Ba2Pb2Sb2O (I4/mmm)

This crystal was derived from Ba2Sr2Sb2O (I4/mmm; itself a constructed crystal) by replacing Sr by Pb.

The geometry is from r2SCAN (VASP, 520 eV cutoff) under symmetry constraints. Values from PBEsol (VASP), the machine-learned potential SevenNet-l3i5 and N12 (VASP) follow a separate relaxation.

Computing times, on virtual CPUs of a shared Intel Xeon server
Method | k-points | One run
r2SCAN (VASP) | 7×7×7 | not given
r2SCAN (GPAW) | 7×7×7 | 16 min on 8 CPUs
PBEsol (VASP) | 7×7×7 | not given
N12 (VASP) | 7×7×7 | not given
revTPSS (VASP) | 7×7×7 | not given
HSE06 (VASP) | 4×4×4 | not given
SevenNet-l3i5 | n/a | under 1 s on 1 CPU
One run is the wall time to compute the 7-atom cell from scratch, at fixed geometry with those k-points, plus any analysis of its bands, orbitals and charges, which differs between methods.

A machine-learned potential finds that this structure, once disturbed, distorts and gains at least 16 meV per atom. N12 is a nonseparable gradient functional of the Minnesota family, fitted to molecules and solids. The density of states is a broadened average over interpolated bands, and can be 20% or more from the value at the Fermi level itself.

{"space_group": "I4/mmm (No. 139)", "abc_angstrom": [5.112, 5.112, 17.33], "angles": [90, 90, 90], "sites": [["O", "2a", 0, 0, 0], ["Pb", "4c", 0, 0.5, 0], ["Sb", "4e", 0, 0, 0.3674], ["Ba", "4e", 0, 0, 0.1573]]}

At 0 K, N12 finds it unstable, with imaginary vibration at the zone centre (down to 81i cm⁻¹).

Property | Method and value
Formation energy (eV/atom) | r2SCAN gives −1.116, PBEsol gives −0.980, SevenNet-l3i5 gives −0.969, N12 gives −0.867
Volume per atom (Å³) | r2SCAN gives 32.35, PBEsol gives 31.03, SevenNet-l3i5 gives 31.84, N12 gives 31.34
Bulk modulus (GPa) | SevenNet-l3i5 gives 37
Density of states at E_F (states/eV per atom) | r2SCAN gives 0.15, PBEsol gives 0.19, N12 gives 0.19
Highest phonon at Γ (cm⁻¹) | SevenNet-l3i5 gives 159, N12 gives 252

It has no band gap in r2SCAN, and the states at the Fermi level are mainly Sb p.